Relaxed point defects in FeCo6 (C2/m)

Each is one defect in a periodic cell, named by the atoms that it adds and removes. Nearby atoms may have rearranged, and its site needn't be the most stable one. Unless it was free, the lattice is the bulk crystal's, which may come from another functional.

Cu in place of one Fe atom (Co66CuFe10, net moment 154.7 μB), relaxed in r2SCAN:
77
Lattice="7.947 -3.9687 4.6613 -8.9106 0 4.6135 -4.2144 -9.9217 -0.0119" pbc="T T T"
Cu -4.211 -9.92 -0.011
Co -1.881 -5.953 0.658
Co -1.858 -1.956 0.652
Co -3.734 -7.904 1.337
Co -3.74 -3.967 1.32
Co 0.479 -2.014 1.349
Co -5.644 -9.92 1.987
Co -1.407 -7.934 1.968
Co -5.625 -5.953 1.953
Co -1.412 -3.966 1.965
Co 2.806 -1.985 1.98
Co -3.293 -9.92 2.632
Co -7.494 -7.935 2.646
Co 0.935 -7.937 2.674
Co -3.28 -5.953 2.661
Co 0.93 -3.965 2.674
Co -3.281 -1.984 2.657
Co -9.375 -9.92 3.285
Co -0.952 -9.921 3.31
Co -5.164 -7.933 3.299
Co 3.266 -7.934 3.32
Co -0.949 -5.949 3.31
Co -5.166 -3.968 3.296
Co 3.266 -3.968 3.32
Co -0.95 -1.987 3.311
Co -2.808 -11.903 3.966
Co -7.02 -9.921 3.955
Co 1.405 -9.922 3.981
Co -2.808 -7.937 3.967
Co 1.407 -5.954 3.979
Co -7.024 -5.95 3.953
Co -2.81 -3.965 3.967
Co 5.585 -3.966 3.981
Co -7.047 -1.956 3.963
Fe -0.479 -11.902 4.642
Fe -4.69 -9.918 4.624
Fe -8.907 -7.934 4.611
Fe -0.479 -7.937 4.636
Fe -4.692 -5.949 4.629
Fe -8.907 -3.97 4.615
Fe -0.482 -3.969 4.641
Fe -4.693 -1.984 4.623
Fe 3.736 -9.917 4.65
Fe 3.736 -5.953 4.654
Co 1.876 -11.931 5.302
Co -10.756 -9.92 5.284
Co -2.361 -9.921 5.298
Co -6.579 -7.933 5.286
Co 1.852 -7.937 5.312
Co -2.363 -5.95 5.298
Co -6.577 -3.964 5.285
Co 1.849 -3.966 5.31
Co -2.364 -1.984 5.299
Co -8.438 -9.918 5.945
Co -8.437 -5.953 5.946
Co -4.221 -11.9 5.954
Co -0.006 -9.918 5.969
Co -4.222 -7.938 5.955
Co -0.007 -5.954 5.967
Co -4.219 -3.966 5.955
Co 4.204 -3.967 5.98
Co -1.89 -11.903 6.608
Co -6.101 -9.921 6.591
Co -1.891 -7.934 6.604
Co 2.323 -5.952 6.619
Co -6.106 -5.949 6.591
Co -1.879 -3.967 6.634
Co -7.977 -11.901 7.285
Co -3.759 -9.92 7.301
Co 0.453 -7.933 7.312
Co -3.764 -5.953 7.297
Co 0.472 -3.966 7.278
Co -5.651 -11.873 7.916
Co -1.432 -9.92 7.946
Co -1.438 -5.982 7.928
Co -3.314 -11.931 8.613
Co -3.29 -7.933 8.607

Cu in place of one Co atom (Co65CuFe11, net moment 155.5 μB), relaxed in r2SCAN:
77
Lattice="7.947 -3.9687 4.6613 -8.9106 0 4.6135 -4.2144 -9.9217 -0.0119" pbc="T T T"
Co -1.881 -5.95 0.662
Co -1.878 -1.984 0.664
Co -3.723 -7.946 1.316
Co -3.741 -3.967 1.321
Co 0.491 -1.972 1.328
Co -5.622 -9.919 1.955
Co -1.4 -7.901 1.993
Co -5.623 -5.95 1.956
Co -1.408 -3.965 1.968
Co 2.814 -2.017 2.004
Co -7.497 -7.935 2.649
Co -3.301 -9.919 2.685
Co 0.935 -7.934 2.672
Co -3.281 -5.948 2.661
Co 0.931 -3.971 2.673
Co -3.282 -1.983 2.663
Co -9.355 -9.92 3.251
Co -0.956 -9.92 3.285
Co -5.165 -7.934 3.295
Co 3.266 -7.937 3.322
Co -0.947 -5.943 3.315
Co -5.164 -3.963 3.299
Co 3.264 -3.976 3.325
Co -0.95 -1.983 3.307
Co -7.038 -2.008 3.937
Co -2.812 -11.905 3.966
Co -7.023 -9.92 3.953
Co 1.405 -9.921 3.979
Co -2.812 -7.935 3.968
Co -7.026 -5.955 3.954
Co 1.407 -5.951 3.98
Co -2.81 -3.965 3.968
Co 5.616 -3.968 3.987
Fe -0.477 -11.905 4.635
Fe -4.692 -9.92 4.627
Fe -8.926 -7.953 4.62
Fe -0.479 -7.934 4.639
Fe -4.695 -5.949 4.625
Fe -8.908 -3.968 4.614
Fe -0.479 -3.962 4.643
Fe -4.712 -1.964 4.633
Fe 3.736 -9.919 4.651
Fe 3.739 -5.957 4.653
Fe 7.923 -3.967 4.653
Co 1.855 -11.903 5.313
Cu -10.775 -9.92 5.277
Co -2.359 -9.919 5.297
Co -6.58 -7.936 5.285
Co 1.851 -7.937 5.311
Co -2.363 -5.949 5.3
Co -6.577 -3.968 5.287
Co 1.85 -3.969 5.31
Co -2.365 -1.983 5.297
Co -8.438 -5.953 5.943
Co -4.222 -11.904 5.959
Co -8.402 -9.92 5.956
Co -0.009 -9.924 5.965
Co -4.225 -7.93 5.955
Co -0.008 -5.951 5.97
Co -4.222 -3.966 5.955
Co 4.209 -3.967 5.974
Co -1.89 -11.902 6.601
Co -6.097 -9.919 6.595
Co -1.891 -7.937 6.603
Co -6.107 -5.954 6.592
Co 2.324 -5.953 6.615
Co -1.888 -3.966 6.604
Co -7.978 -11.906 7.284
Co -3.761 -9.913 7.295
Co 0.451 -7.942 7.307
Co -3.767 -5.95 7.297
Co 0.464 -3.967 7.327
Co -5.649 -11.904 7.932
Co -1.431 -9.922 7.948
Co -1.436 -5.952 7.943
Co -3.303 -11.879 8.586
Co -3.289 -7.933 8.603

Sn in place of one Fe atom (Co66Fe10Sn, net moment 153.9 μB), relaxed in r2SCAN:
77
Lattice="7.947 -3.9687 4.6613 -8.9106 0 4.6135 -4.2144 -9.9217 -0.0119" pbc="T T T"
Sn 0 0 0
Co -1.884 -5.948 0.664
Co -1.9 -1.998 0.664
Co -3.744 -3.958 1.321
Co -3.723 -7.846 1.376
Co 0.487 -2.074 1.385
Co -5.691 -9.92 2.043
Co -1.398 -7.926 1.976
Co -5.626 -5.944 1.958
Co -1.416 -3.973 1.972
Co 2.811 -1.993 1.982
Co -3.28 -9.92 2.674
Co -7.501 -7.939 2.651
Co 0.934 -7.936 2.675
Co -3.278 -5.923 2.68
Co 0.924 -3.997 2.683
Co -3.286 -1.98 2.668
Co -9.368 -9.921 3.283
Co -0.949 -9.923 3.309
Co -5.17 -7.92 3.308
Co 3.263 -7.93 3.318
Co -0.951 -5.953 3.314
Co -5.168 -3.962 3.298
Co 3.237 -3.975 3.308
Co -0.956 -1.996 3.321
Co -7.013 -1.999 3.948
Co -2.814 -11.914 3.959
Co -7.037 -9.918 3.978
Co 1.406 -9.916 3.976
Co -2.811 -7.931 3.965
Co -7.028 -5.952 3.95
Co 1.403 -5.966 3.976
Co -2.812 -3.959 3.974
Co 5.511 -3.971 3.956
Fe -0.487 -11.905 4.634
Fe -4.696 -9.915 4.623
Fe -8.905 -7.934 4.614
Fe -0.479 -7.946 4.633
Fe 3.727 -5.957 4.648
Fe -4.699 -5.944 4.63
Fe -8.913 -3.991 4.612
Fe -0.482 -3.975 4.64
Fe -4.691 -1.985 4.629
Fe 3.735 -9.9 4.651
Co 1.835 -11.891 5.315
Co -10.689 -9.92 5.306
Co -2.366 -9.931 5.288
Co -6.581 -7.924 5.287
Co 1.85 -7.938 5.313
Co -2.367 -5.96 5.298
Co -6.584 -3.974 5.287
Co 1.859 -3.972 5.285
Co -2.364 -1.977 5.304
Co -4.222 -11.895 5.942
Co -4.227 -7.937 5.949
Co -8.441 -5.96 5.945
Co -8.415 -9.916 5.955
Co -0.009 -9.929 5.964
Co -0.008 -5.97 5.955
Co -4.228 -3.968 5.954
Co 4.19 -3.969 5.98
Co -1.892 -11.911 6.595
Co -6.102 -9.893 6.579
Co -1.899 -7.968 6.583
Co -6.112 -5.954 6.588
Co 2.323 -5.952 6.611
Co -1.898 -3.97 6.589
Co 0.513 -3.971 7.22
Co -7.989 -11.897 7.281
Co -3.762 -9.918 7.291
Co 0.448 -7.946 7.305
Co -3.78 -5.964 7.287
Co -5.665 -11.817 7.878
Co -1.434 -9.933 7.942
Co -1.455 -6.044 7.887
Co -3.278 -11.892 8.598
Co -3.294 -7.942 8.599

Sn in place of one Co atom (Co65Fe11Sn, net moment 154.7 μB), relaxed in r2SCAN:
77
Lattice="7.947 -3.9687 4.6613 -8.9106 0 4.6135 -4.2144 -9.9217 -0.0119" pbc="T T T"
Co -1.882 -5.947 0.652
Co -1.897 -1.995 0.652
Co -3.76 -7.847 1.262
Co -3.743 -3.96 1.317
Co 0.448 -2.076 1.269
Co -5.723 -9.923 1.93
Co -1.39 -7.912 1.957
Co -5.623 -5.946 1.955
Co -1.413 -3.974 1.961
Co 2.821 -2.01 1.97
Sn -3.276 -9.922 2.635
Co -7.502 -7.942 2.64
Co 0.934 -7.937 2.673
Co -3.28 -5.93 2.661
Co 0.926 -3.992 2.67
Co -3.288 -1.983 2.656
Co -9.362 -9.926 3.254
Co -0.848 -9.919 3.334
Co -5.18 -7.921 3.307
Co 3.26 -7.924 3.32
Co -0.952 -5.947 3.313
Co -5.164 -3.972 3.297
Co 3.259 -3.975 3.32
Co -0.969 -2.001 3.318
Co -7.022 -2.002 3.939
Co -2.797 -11.995 4.024
Co -7.036 -9.922 3.958
Co 1.427 -9.917 3.997
Co -2.792 -7.848 4.027
Co -7.024 -5.961 3.95
Co 1.4 -5.961 3.977
Co -2.811 -3.958 3.966
Co 5.613 -3.967 3.99
Fe -0.477 -11.91 4.639
Fe 3.736 -9.891 4.638
Fe -8.908 -7.939 4.602
Fe -0.47 -7.93 4.647
Fe 3.727 -5.958 4.645
Fe -4.694 -5.944 4.631
Fe -8.918 -4 4.591
Fe -0.484 -3.971 4.646
Fe -4.693 -1.986 4.619
Fe -4.757 -9.92 4.723
Co -10.737 -9.924 5.18
Co 1.842 -11.897 5.307
Co -2.359 -9.92 5.323
Co -6.585 -7.935 5.292
Co 1.853 -7.934 5.313
Co -2.359 -5.918 5.322
Co -6.583 -3.98 5.281
Co 1.845 -4.003 5.321
Co -2.37 -1.984 5.308
Co -8.431 -9.922 5.94
Co -8.442 -5.963 5.939
Co -4.23 -11.914 5.972
Co -0.007 -9.924 5.97
Co -4.23 -7.922 5.97
Co -0.008 -5.954 5.973
Co -4.228 -3.962 5.959
Co 4.174 -3.975 5.96
Co -1.896 -11.917 6.595
Co -6.124 -9.918 6.616
Co -1.894 -7.929 6.603
Co -6.111 -5.952 6.591
Co 2.32 -5.965 6.615
Co -1.894 -3.96 6.613
Co -7.976 -11.904 7.289
Co -3.767 -9.916 7.3
Co 0.452 -7.946 7.303
Co -3.77 -5.943 7.302
Co 0.451 -3.974 7.313
Co -5.648 -11.898 7.942
Co -1.434 -9.931 7.93
Co -1.435 -5.957 7.945
Co -3.289 -11.896 8.588
Co -3.296 -7.934 8.597
Fe -0.975 -3.97 9.257

Al in place of one Fe atom (AlCo66Fe10, net moment 154.1 μB), relaxed in r2SCAN:
77
Lattice="7.947 -3.9687 4.6613 -8.9106 0 4.6135 -4.2144 -9.9217 -0.0119" pbc="T T T"
Al -4.211 -9.92 -0.011
Co -1.882 -5.951 0.661
Co -1.874 -1.974 0.658
Co -3.734 -7.908 1.337
Co -3.74 -3.963 1.319
Co 0.479 -2.008 1.348
Co -5.641 -9.92 1.982
Co -1.406 -7.933 1.969
Co -5.623 -5.951 1.955
Co -1.411 -3.966 1.967
Co 2.807 -1.984 1.98
Co -3.286 -9.919 2.649
Co -7.495 -7.937 2.649
Co 0.935 -7.936 2.674
Co -3.28 -5.944 2.666
Co 0.931 -3.973 2.676
Co -3.281 -1.981 2.661
Co -9.375 -9.92 3.284
Co -0.95 -9.921 3.308
Co -5.165 -7.93 3.299
Co 3.266 -7.933 3.32
Co -0.949 -5.95 3.31
Co -5.166 -3.964 3.297
Co 3.258 -3.968 3.319
Co -0.95 -1.987 3.312
Co -2.81 -11.904 3.963
Co -7.024 -9.92 3.96
Co 1.407 -9.921 3.979
Co -2.809 -7.935 3.965
Co -7.024 -5.95 3.953
Co 1.405 -5.954 3.977
Co -2.81 -3.966 3.969
Co 5.588 -3.967 3.981
Co -7.032 -1.973 3.956
Fe -0.479 -11.904 4.639
Fe -4.693 -9.918 4.624
Fe -8.907 -7.935 4.614
Fe -0.478 -7.938 4.636
Fe -4.693 -5.949 4.629
Fe -8.907 -3.972 4.615
Fe -0.479 -3.969 4.641
Fe -4.692 -1.983 4.626
Fe 3.736 -9.914 4.65
Fe 3.735 -5.952 4.651
Co 1.86 -11.914 5.309
Co -10.758 -9.92 5.285
Co -2.362 -9.921 5.296
Co -6.577 -7.932 5.288
Co 1.853 -7.937 5.312
Co -2.362 -5.952 5.3
Co -6.579 -3.966 5.286
Co 1.853 -3.967 5.306
Co -2.362 -1.983 5.302
Co -8.429 -9.918 5.946
Co -8.437 -5.954 5.945
Co -4.222 -11.899 5.953
Co -0.006 -9.922 5.968
Co -4.222 -7.937 5.955
Co -0.007 -5.956 5.966
Co -4.222 -3.966 5.957
Co 4.204 -3.967 5.981
Co -1.891 -11.905 6.604
Co -6.103 -9.914 6.589
Co -1.892 -7.943 6.599
Co -6.106 -5.951 6.591
Co 2.324 -5.95 6.616
Co -1.885 -3.968 6.616
Co -7.979 -11.902 7.286
Co -3.761 -9.921 7.298
Co 0.451 -7.935 7.31
Co -3.766 -5.954 7.296
Co 0.47 -3.967 7.283
Co -5.651 -11.878 7.917
Co -1.431 -9.924 7.946
Co -1.438 -5.978 7.929
Co -3.298 -11.914 8.607
Co -3.29 -7.936 8.603

Al in place of one Co atom (AlCo65Fe11, net moment 154.9 μB), relaxed in r2SCAN:
77
Lattice="7.947 -3.9687 4.6613 -8.9106 0 4.6135 -4.2144 -9.9217 -0.0119" pbc="T T T"
Co -1.881 -5.947 0.662
Co -1.883 -1.985 0.662
Co -3.737 -7.941 1.316
Co -3.741 -3.968 1.321
Co 0.476 -1.977 1.327
Co -5.625 -9.919 1.957
Co -1.4 -7.902 1.99
Co -5.621 -5.952 1.955
Co -1.407 -3.963 1.967
Co 2.812 -2.016 2
Co -7.497 -7.937 2.647
Co -3.294 -9.92 2.677
Co 0.938 -7.934 2.674
Co -3.279 -5.949 2.662
Co 0.932 -3.968 2.674
Co -3.282 -1.981 2.66
Co -9.358 -9.92 3.255
Co -0.945 -9.919 3.31
Co -5.163 -7.936 3.296
Co 3.267 -7.934 3.323
Co -0.947 -5.936 3.32
Co -5.166 -3.965 3.297
Co 3.262 -3.983 3.328
Co -0.95 -1.981 3.308
Co -7.033 -2.002 3.94
Co -2.812 -11.906 3.968
Co -7.019 -9.92 3.954
Co 1.408 -9.92 3.98
Co -2.811 -7.933 3.968
Co -7.025 -5.956 3.954
Co 1.405 -5.952 3.98
Co -2.812 -3.963 3.968
Co 5.612 -3.969 3.986
Fe -0.479 -11.908 4.635
Fe -4.694 -9.919 4.63
Fe -8.915 -7.942 4.616
Fe -0.479 -7.933 4.638
Fe -4.695 -5.949 4.624
Fe -8.907 -3.968 4.612
Fe -0.479 -3.964 4.642
Fe 7.905 -3.968 4.649
Fe -4.702 -1.976 4.628
Fe 3.739 -9.919 4.65
Fe 3.736 -5.955 4.651
Co 1.851 -11.901 5.311
Al -10.756 -9.92 5.283
Co -2.362 -9.919 5.297
Co -6.578 -7.937 5.287
Co 1.854 -7.937 5.31
Co -2.365 -5.949 5.301
Co -6.579 -3.972 5.287
Co 1.85 -3.968 5.314
Co -2.364 -1.981 5.299
Co -8.438 -5.952 5.945
Co -4.221 -11.902 5.96
Co -8.404 -9.92 5.955
Co -0.008 -9.923 5.965
Co -4.222 -7.931 5.955
Co -0.009 -5.953 5.971
Co -4.225 -3.966 5.957
Co 4.212 -3.968 5.967
Co -1.89 -11.902 6.6
Co -6.087 -9.918 6.596
Co -1.891 -7.937 6.602
Co -6.106 -5.955 6.591
Co 2.323 -5.954 6.614
Co -1.891 -3.966 6.604
Co -7.976 -11.905 7.286
Co -3.763 -9.908 7.295
Co 0.449 -7.947 7.303
Co -3.767 -5.952 7.296
Co 0.45 -3.967 7.317
Co -5.648 -11.902 7.933
Co -1.433 -9.922 7.945
Co -1.437 -5.955 7.942
Co -3.298 -11.885 8.588
Co -3.29 -7.932 8.603

Ge in place of one Fe atom (Co66Fe10Ge, net moment 154.4 μB), relaxed in r2SCAN:
77
Lattice="7.947 -3.9687 4.6613 -8.9106 0 4.6135 -4.2144 -9.9217 -0.0119" pbc="T T T"
Ge -4.21 -9.92 -0.011
Co -1.882 -5.95 0.664
Co -1.892 -1.992 0.664
Co -3.735 -7.918 1.33
Co -3.74 -3.964 1.319
Co 0.477 -1.999 1.342
Co -5.635 -9.919 1.972
Co -1.405 -7.932 1.97
Co -5.621 -5.949 1.956
Co -1.408 -3.967 1.969
Co 2.808 -1.985 1.981
Co -3.278 -9.919 2.673
Co -7.495 -7.938 2.651
Co 0.934 -7.935 2.673
Co -3.281 -5.949 2.663
Co 0.932 -3.967 2.673
Co -3.281 -1.98 2.663
Co -9.374 -9.919 3.284
Co -0.948 -9.92 3.307
Co -5.165 -7.931 3.299
Co 3.264 -7.934 3.319
Co -0.95 -5.95 3.31
Co -5.165 -3.964 3.297
Co 3.262 -3.969 3.322
Co -0.95 -1.986 3.312
Co -2.81 -11.906 3.964
Co -7.021 -9.92 3.954
Co 1.407 -9.919 3.976
Co -2.81 -7.933 3.965
Co -7.024 -5.951 3.954
Co 1.403 -5.952 3.977
Co -2.811 -3.967 3.968
Co 5.599 -3.967 3.984
Co -7.014 -1.991 3.951
Fe -0.48 -11.905 4.637
Fe -4.694 -9.918 4.626
Fe -8.904 -7.936 4.616
Fe -0.477 -7.938 4.636
Fe 3.733 -5.951 4.649
Fe -4.694 -5.949 4.629
Fe -8.908 -3.972 4.615
Fe -0.477 -3.968 4.639
Fe -4.692 -1.981 4.628
Fe 3.736 -9.914 4.65
Co 1.843 -11.895 5.314
Co -10.769 -9.92 5.282
Co -2.36 -9.92 5.297
Co -6.574 -7.935 5.288
Co 1.853 -7.936 5.311
Co -2.362 -5.954 5.301
Co -6.579 -3.967 5.289
Co 1.85 -3.967 5.312
Co -2.361 -1.98 5.301
Co -8.434 -9.918 5.944
Co -8.436 -5.952 5.946
Co -4.222 -11.9 5.954
Co -0.006 -9.922 5.969
Co -4.221 -7.936 5.956
Co -0.007 -5.956 5.965
Co -4.224 -3.967 5.958
Co 4.203 -3.967 5.981
Co -1.891 -11.906 6.602
Co -6.104 -9.92 6.592
Co -1.89 -7.938 6.602
Co -6.106 -5.952 6.592
Co 2.323 -5.949 6.615
Co -1.894 -3.967 6.592
Co -7.98 -11.902 7.284
Co -3.763 -9.92 7.295
Co 0.45 -7.937 7.309
Co -3.767 -5.954 7.296
Co 0.463 -3.968 7.294
Co -5.649 -11.888 7.924
Co -1.431 -9.923 7.947
Co -1.436 -5.968 7.935
Co -3.28 -11.896 8.601
Co -3.29 -7.936 8.601

Ge in place of one Co atom (Co65Fe11Ge, net moment 155.2 μB), relaxed in r2SCAN:
77
Lattice="7.947 -3.9687 4.6613 -8.9106 0 4.6135 -4.2144 -9.9217 -0.0119" pbc="T T T"
Co -1.885 -5.947 0.661
Co -1.888 -1.987 0.659
Co -3.755 -7.926 1.321
Co -3.744 -3.968 1.319
Co 0.457 -1.997 1.332
Co -5.628 -9.921 1.955
Co -1.405 -7.912 1.985
Co -5.625 -5.954 1.954
Co -1.411 -3.966 1.965
Co 2.806 -2.01 1.995
Co -7.501 -7.939 2.644
Co -3.291 -9.921 2.671
Co 0.935 -7.935 2.675
Co -3.281 -5.95 2.661
Co 0.932 -3.971 2.675
Co -3.286 -1.982 2.658
Co -9.365 -9.922 3.258
Co -0.942 -9.921 3.332
Co -5.167 -7.938 3.297
Co 3.263 -7.935 3.321
Co -0.952 -5.943 3.315
Co -5.17 -3.968 3.296
Co 3.26 -3.979 3.324
Co -0.953 -1.983 3.309
Co -7.033 -1.997 3.942
Co -2.815 -11.908 3.968
Co -7.021 -9.921 3.952
Co 1.406 -9.922 3.978
Co -2.814 -7.934 3.969
Co -7.028 -5.957 3.952
Co 1.401 -5.955 3.978
Co -2.815 -3.965 3.966
Co 5.614 -3.971 3.99
Fe -0.482 -11.911 4.635
Fe -4.694 -9.92 4.625
Fe 3.736 -9.919 4.647
Fe -8.906 -7.931 4.611
Fe -0.482 -7.934 4.638
Fe -4.698 -5.952 4.624
Fe 3.732 -5.955 4.648
Fe -8.91 -3.971 4.608
Fe -0.484 -3.968 4.638
Fe -4.693 -1.991 4.623
Fe 7.915 -3.969 4.65
Co 1.846 -11.904 5.309
Ge -10.755 -9.922 5.28
Co -2.366 -9.92 5.298
Co -6.581 -7.939 5.287
Co 1.852 -7.939 5.309
Co -2.369 -5.952 5.299
Co -6.584 -3.974 5.286
Co 1.848 -3.97 5.311
Co -2.367 -1.982 5.299
Co -8.442 -5.954 5.945
Co -4.225 -11.902 5.957
Co -8.414 -9.922 5.952
Co -0.01 -9.922 5.966
Co -4.224 -7.934 5.956
Co -0.012 -5.957 5.969
Co -4.228 -3.969 5.957
Co 4.206 -3.97 5.971
Co -1.894 -11.904 6.598
Co -6.096 -9.92 6.592
Co -1.894 -7.938 6.602
Co -6.108 -5.955 6.59
Co 2.32 -5.956 6.61
Co -1.896 -3.968 6.603
Co -7.978 -11.908 7.287
Co -3.768 -9.916 7.296
Co 0.446 -7.944 7.304
Co -3.769 -5.955 7.295
Co 0.437 -3.968 7.291
Co -5.651 -11.904 7.931
Co -1.438 -9.924 7.943
Co -1.439 -5.956 7.942
Co -3.298 -11.894 8.592
Co -3.295 -7.935 8.602

Ta in place of one Fe atom (Co66Fe10Ta, net moment 153.1 μB), relaxed in r2SCAN:
77
Lattice="7.947 -3.9687 4.6613 -8.9106 0 4.6135 -4.2144 -9.9217 -0.0119" pbc="T T T"
Ta -4.211 -9.92 -0.011
Co -1.882 -5.949 0.665
Co -1.893 -1.995 0.667
Co -3.741 -3.958 1.323
Co -3.726 -7.868 1.361
Co 0.484 -2.047 1.37
Co -5.672 -9.918 2.018
Co -1.397 -7.928 1.975
Co -5.622 -5.944 1.958
Co -1.411 -3.97 1.972
Co 2.813 -1.989 1.98
Co -3.278 -9.917 2.672
Co -7.497 -7.938 2.651
Co 0.937 -7.937 2.677
Co -3.271 -5.917 2.682
Co 0.928 -4.001 2.687
Co -3.281 -1.977 2.667
Co -9.367 -9.919 3.283
Co -0.946 -9.922 3.308
Co -5.166 -7.921 3.306
Co 3.268 -7.929 3.321
Co -0.946 -5.952 3.316
Co -5.164 -3.96 3.299
Co 3.239 -3.97 3.306
Co -0.953 -1.993 3.32
Co -7.012 -1.994 3.948
Co -2.811 -11.911 3.956
Co -7.039 -9.917 3.985
Co 1.41 -9.917 3.978
Co -2.807 -7.93 3.964
Co -7.027 -5.952 3.951
Co 1.408 -5.964 3.979
Co -2.808 -3.956 3.976
Co 5.548 -3.969 3.964
Fe -0.481 -11.905 4.636
Fe -4.693 -9.917 4.62
Fe 3.738 -9.901 4.65
Fe -8.906 -7.935 4.616
Fe -0.476 -7.943 4.638
Fe 3.735 -5.952 4.649
Fe -4.695 -5.943 4.627
Fe -8.909 -3.985 4.615
Fe -0.479 -3.97 4.644
Fe -4.69 -1.982 4.629
Co 1.841 -11.893 5.317
Co -10.719 -9.918 5.302
Co -2.364 -9.931 5.289
Co -6.58 -7.923 5.286
Co 1.855 -7.934 5.315
Co -2.364 -5.957 5.301
Co -6.581 -3.969 5.287
Co 1.867 -3.97 5.28
Co -2.361 -1.976 5.309
Co -4.218 -11.894 5.944
Co -4.226 -7.935 5.95
Co -8.44 -5.958 5.944
Co -8.41 -9.917 5.959
Co -0.008 -9.927 5.966
Co -0.005 -5.966 5.959
Co -4.225 -3.965 5.957
Co 4.195 -3.968 5.982
Co -1.891 -11.91 6.598
Co -6.1 -9.886 6.579
Co -1.901 -7.97 6.583
Co -6.108 -5.95 6.588
Co 2.325 -5.949 6.614
Co -1.894 -3.97 6.593
Co 0.501 -3.968 7.247
Co -7.984 -11.898 7.285
Co -3.761 -9.916 7.293
Co 0.45 -7.943 7.307
Co -3.774 -5.959 7.29
Co -5.655 -11.84 7.895
Co -1.431 -9.929 7.943
Co -1.445 -6.019 7.904
Co -3.278 -11.892 8.598
Co -3.29 -7.938 8.601

Ta in place of one Co atom (Co65Fe11Ta, net moment 153.9 μB), relaxed in r2SCAN:
77
Lattice="7.947 -3.9687 4.6613 -8.9106 0 4.6135 -4.2144 -9.9217 -0.0119" pbc="T T T"
Co -1.88 -5.947 0.655
Co -1.891 -1.99 0.655
Co -3.751 -7.876 1.283
Co -3.737 -3.957 1.32
Co 0.458 -2.045 1.291
Co -5.68 -9.92 1.938
Co -1.388 -7.913 1.96
Co -5.616 -5.95 1.956
Co -1.406 -3.967 1.964
Co 2.824 -2.005 1.971
Co -7.497 -7.941 2.643
Ta -3.265 -9.92 2.651
Co 0.936 -7.939 2.675
Co -3.277 -5.932 2.659
Co 0.93 -3.987 2.672
Co -3.282 -1.978 2.658
Co -9.36 -9.924 3.251
Co -0.871 -9.918 3.331
Co -5.178 -7.928 3.311
Co 3.263 -7.922 3.32
Co -0.949 -5.946 3.313
Co -5.16 -3.969 3.299
Co 3.26 -3.973 3.321
Co -0.965 -1.992 3.321
Co -7.022 -5.958 3.949
Co -7.02 -1.999 3.944
Co -2.799 -11.97 4.005
Co -7.031 -9.921 3.955
Co 1.438 -9.917 3.998
Co -2.793 -7.867 4.009
Co 1.402 -5.958 3.977
Co -2.809 -3.959 3.967
Co 5.614 -3.963 3.993
Fe -0.474 -11.907 4.637
Fe 3.739 -9.884 4.638
Fe -8.908 -7.94 4.606
Fe -0.469 -7.93 4.645
Fe 3.733 -5.953 4.646
Fe -4.69 -5.945 4.63
Fe -8.919 -4.003 4.59
Fe -0.481 -3.967 4.645
Fe -4.693 -1.981 4.622
Fe -4.74 -9.919 4.7
Co -10.757 -9.921 5.21
Co 1.846 -11.897 5.311
Co -2.362 -9.916 5.323
Co -6.581 -7.934 5.292
Co 1.856 -7.936 5.315
Co -2.35 -5.912 5.325
Co -6.584 -3.975 5.283
Co 1.85 -4.007 5.328
Co -2.367 -1.98 5.306
Co -8.431 -9.919 5.938
Co -8.439 -5.96 5.94
Co -4.227 -11.913 5.968
Co -0.005 -9.924 5.97
Co -4.224 -7.921 5.966
Co -0.003 -5.952 5.974
Co -4.226 -3.961 5.96
Co 4.175 -3.97 5.961
Co -1.895 -11.914 6.593
Co -6.122 -9.916 6.62
Co -1.888 -7.93 6.602
Co -6.11 -5.95 6.589
Co 2.326 -5.963 6.618
Co -1.893 -3.956 6.613
Co -7.974 -11.901 7.288
Co -3.764 -9.918 7.297
Co 0.455 -7.943 7.306
Co -3.767 -5.942 7.3
Co 0.453 -3.97 7.317
Co -5.645 -11.897 7.944
Co -1.432 -9.931 7.933
Co -1.434 -5.955 7.947
Co -3.286 -11.894 8.591
Co -3.295 -7.932 8.597
Fe -0.971 -3.97 9.256
